Relaxed surfaces of SrTl5TiNbSe8 (P21)

Miller indices refer to the conventional cell with roughly a = 11.2 Å, b = 9.4 Å, c = 9.2 Å, beta = 93.3°. A slab's termination, or an adsorbate's site, needn't be the most stable one. Unless it was free, the lattice is the bulk crystal's, which may come from another functional.

A (100) slab (2 Nb, 16 Se, 2 Sr, 2 Ti and 10 Tl atoms), relaxed in r2SCAN+rVV10:
32
Lattice="9.2321 0 0 0 9.4492 0 0 0 25.2455" pbc="T T F"
Tl 7.959 2.27 7.702
Se 4.343 9.193 7.668
Tl 3.256 2.838 7.968
Se 8.791 5.164 7.974
Tl 1.768 8.216 9.134
Tl 6.338 5.818 9.626
Nb 5.308 0.19 9.799
Se 0.805 2.042 9.859
Se 5.536 2.605 10.019
Ti 0.602 4.441 9.966
Se 7.481 8.753 10.319
Se 2.719 5.417 10.413
Se 3.757 8.912 11.466
Se 8.4 4.965 11.799
Sr 7.784 1.941 12.19
Tl 3.103 2.641 12.219
Tl 6.129 7.365 13.027
Sr 1.448 6.666 13.056
Se 0.832 0.24 13.446
Se 5.476 4.187 13.779
Se 6.513 0.693 14.833
Se 1.751 4.028 14.926
Se 3.696 7.33 15.227
Ti 8.63 9.166 15.28
Nb 3.924 4.914 15.446
Se 8.427 6.766 15.387
Tl 2.894 1.094 15.62
Tl 7.464 3.492 16.111
Se 0.441 0.439 17.272
Tl 5.976 7.562 17.278
Tl 1.273 6.994 17.544
Se 4.889 4.469 17.577

A (10-1) slab (4 Nb, 32 Se, 4 Sr, 4 Ti and 20 Tl atoms), relaxed in r2SCAN+rVV10 with the first 26 atoms held:
64
Lattice="9.4492 0 0 0 14.0886 0 0 0 30.0675" pbc="T T F"
Sr 6.728 1.253 12.321
Se 4.402 6.891 12.261
Se 7.353 4.355 12.822
Nb 4.955 4.634 12.832
Tl 7.554 7.67 13.323
Tl 1.937 9.395 13.274
Ti 4.463 12.363 13.482
Se 2.065 12.452 13.592
Tl 2.617 1.516 14.048
Se 5.145 10.134 13.951
Tl 8.429 12.415 14.676
Se 5.461 13.957 14.91
Se 8.922 1.462 15.019
Se 4.197 4.165 15.048
Se 0.736 5.758 15.157
Tl 3.704 7.3 15.392
Tl 7.341 4.111 16.02
Se 0.42 9.581 16.116
Se 6.789 7.263 16.476
Ti 9.188 7.352 16.585
Tl 2.83 12.046 16.745
Tl 6.661 10.32 16.794
Nb 0.23 0.992 17.235
Se 2.628 1.271 17.245
Sr 2.003 4.373 17.747
Se 9.127 12.824 17.806
Se 8.527 9.576 7.885
Se 0.978 0.096 8.031
Tl 3.132 2.296 8.135
Tl 7.599 12.444 8.727
Se 0.719 3.88 9.055
Se 6.898 1.765 9.179
Ti 9.248 1.689 9.368
Tl 7.271 4.827 9.472
Tl 2.77 6.641 9.584
Se 2.599 9.851 9.618
Nb 0.231 9.395 9.917
Sr 1.964 12.779 10.558
Se 0.032 7.173 10.854
Tl 5.678 9.904 10.897
Se 5.016 12.92 11.208
Se 4.087 2.953 11.368
Se 8.771 11.131 11.357
Se 0.256 1.047 11.619
Tl 1.077 4.079 12.144
Tl 5.801 1.547 17.923
Se 4.98 4.58 18.448
Se 8.811 2.674 18.7
Se 4.046 8.585 18.711
Se 0.292 6.795 18.86
Tl 0.954 9.812 19.17
Se 4.756 12.542 19.213
Sr 6.689 6.936 19.51
Nb 4.956 10.321 20.151
Se 7.323 9.864 20.449
Tl 7.495 13.075 20.484
Tl 2.546 0.799 20.596
Ti 4.523 3.938 20.7
Se 2.173 3.862 20.889
Se 5.444 1.747 21.012
Tl 2.875 7.271 21.341
Tl 7.856 3.331 21.933
Se 5.703 5.531 22.036
Se 3.803 10.139 22.182

A (20-1) slab (6 Nb, 48 Se, 6 Sr, 6 Ti and 30 Tl atoms), relaxed in r2SCAN+rVV10:
96
Lattice="9.4492 0 0 0 21.0301 0 0 0 32.7918" pbc="T T F"
Se 0.333 10.787 7.86
Tl 6.876 11.364 7.969
Se 0.742 6.733 8.388
Se 6.82 8.585 8.942
Ti 9.197 8.799 9.01
Tl 7.557 5.57 9.169
Se 9.042 2.57 9.372
Se 4.383 14.585 9.947
Tl 8.445 20.954 10.432
Tl 1.056 11.959 10.465
Se 4.008 10.529 10.638
Tl 7.387 15.345 10.612
Sr 2.019 6.583 11.127
Nb 4.864 12.661 11.288
Se 2.774 3.419 11.439
Se 0.28 9.12 11.352
Se 7.281 12.416 11.358
Nb 0.399 3.101 11.544
Se 5.082 6.641 11.793
Sr 6.71 9.328 11.936
Tl 2.799 0.174 12.298
Se 8.823 5.145 12.291
Tl 3.441 16.001 12.516
Tl 5.838 3.802 12.559
Se 0.415 18.504 12.686
Se 9.371 1.2 12.983
Tl 6.863 19.296 12.987
Se 0.664 14.51 13.088
Tl 2.612 10.289 13.549
Se 4.141 13.129 13.529
Se 6.729 16.403 13.622
Ti 9.134 16.532 13.8
Ti 4.51 6.922 14.092
Se 2.121 7.122 14.232
Tl 7.298 13.304 14.429
Se 8.902 10.524 14.547
Se 4.199 1.361 14.723
Tl 1.958 4.11 14.797
Se 5.481 8.916 14.894
Tl 8.42 7.431 15.169
Se 5.181 4.996 15.328
Se 3.969 18.354 15.254
Tl 0.984 19.702 15.509
Tl 7.607 2.416 15.565
Sr 1.914 14.147 15.985
Se 7.266 20.2 16
Nb 4.845 20.448 15.989
Se 0.192 16.732 16.117
Se 4.917 14.557 16.674
Nb 0.12 10.842 16.803
Se 2.541 11.089 16.792
Sr 6.638 17.142 16.807
Tl 2.882 7.843 17.227
Tl 5.708 11.587 17.283
Se 0.456 5.263 17.463
Se 8.693 12.935 17.538
Tl 3.695 2.828 17.623
Se 0.756 1.343 17.898
Tl 6.683 6.149 17.995
Se 8.923 8.898 18.069
Se 4.178 20.765 18.245
Tl 2.573 17.985 18.363
Se 6.845 3.137 18.56
Ti 9.234 3.337 18.7
Ti 4.41 14.757 18.992
Se 2.004 14.886 19.17
Tl 7.337 21 19.243
Se 8.865 18.16 19.262
Se 5.388 16.779 19.704
Se 4.646 9.059 19.808
Tl 2.138 11.993 19.805
Se 5.139 12.785 20.106
Tl 1.113 6.457 20.233
Tl 8.166 15.289 20.276
Se 4.098 5.114 20.501
Tl 7.524 10.085 20.494
Sr 1.985 0.931 20.856
Se 0.357 3.618 20.998
Nb 5.124 7.158 21.247
Se 5.005 1.139 21.44
Se 7.498 6.84 21.353
Se 2.557 18.873 21.434
Nb 0.14 18.628 21.504
Sr 6.744 3.676 21.665
Tl 2.662 15.944 22.18
Se 8.733 20.761 22.154
Tl 5.781 19.33 22.327
Tl 3.72 10.336 22.36
Se 9.108 16.704 22.845
Se 4.318 7.689 23.42
Tl 2.833 4.689 23.623
Ti 4.472 1.461 23.782
Se 2.095 1.674 23.85
Se 5.467 3.526 24.404
Tl 2.151 19.925 24.822
Se 5.057 20.502 24.932

A (11-1) slab (4 Nb, 32 Se, 4 Sr, 4 Ti and 20 Tl atoms), relaxed in r2SCAN+rVV10 with the first 24 atoms held:
64
Lattice="13.2105 0 0 -6.0007 12.7468 0 0 0 26.0285" pbc="T T F"
Se 4.388 7.047 10.903
Se 7.986 9.821 11.106
Se 5.645 1.041 11.189
Tl 3.766 3.623 11.159
Se 9.054 2.857 11.362
Tl 0.37 7.269 11.693
Se -0.341 1.102 11.789
Tl 7.509 5.793 11.881
Se 2.454 10.362 11.854
Se -1.463 10.069 11.965
Sr -3.509 12.534 11.979
Tl -1.363 4.018 12.542
Tl 5.364 10.028 13.486
Tl 7.378 1.798 13.883
Se 5.388 4.345 13.905
Se 1.642 4.064 13.966
Se 10.191 0.195 14.06
Tl 3.818 6.985 14.078
Tl -3.669 8.657 14.189
Se 4.155 0.693 14.478
Se -5.056 11.383 14.519
Tl 0.195 11.003 14.597
Se 9.188 4.471 14.943
Se -0.278 7.486 14.898
Tl -1.336 6.888 7.916
Se 11.891 1.172 8.141
Tl -5.332 11.476 8.106
Se 8.066 0.883 8.211
Se -2.56 9.7 8.271
Tl 10.328 3.666 8.443
Tl 2.746 5.586 8.482
Se 4.634 10.217 8.697
Se 1.3 8.201 8.805
Tl 6.53 7.931 8.913
Se 2.421 1.098 9.181
Se 6.173 4.353 9.182
Tl 0.184 11.247 9.331
Ti 0.295 2.007 9.671
Se 0.167 4.403 9.82
Nb 7.193 2.316 9.889
Ti 3.192 8.973 10.089
Nb -3.046 9.008 10.494
Sr 4.209 12.72 10.51
Se -2.771 6.627 10.656
Tl -0.26 1.522 15.206
Ti 6.982 5.154 15.502
Se 6.798 7.52 15.568
Nb 0.76 5.45 15.734
Ti -3.207 12.132 15.907
Sr 3.765 3.105 16.307
Se 3.798 9.746 16.328
Nb 3.675 12.148 16.271
Se -2.093 10.17 16.627
Tl -2.66 6.734 16.759
Se 7.559 0.324 16.91
Se -0.852 4.248 17.051
Se 2.607 5.966 17.206
Sr 9.365 2.841 17.419
Tl 1.009 8.932 17.452
Tl 7.319 10.766 17.472
Se 2.003 0.836 17.578
Se 6.478 4.212 17.654
Se 11.295 0.413 17.751
Tl 5.451 7.139 18.163
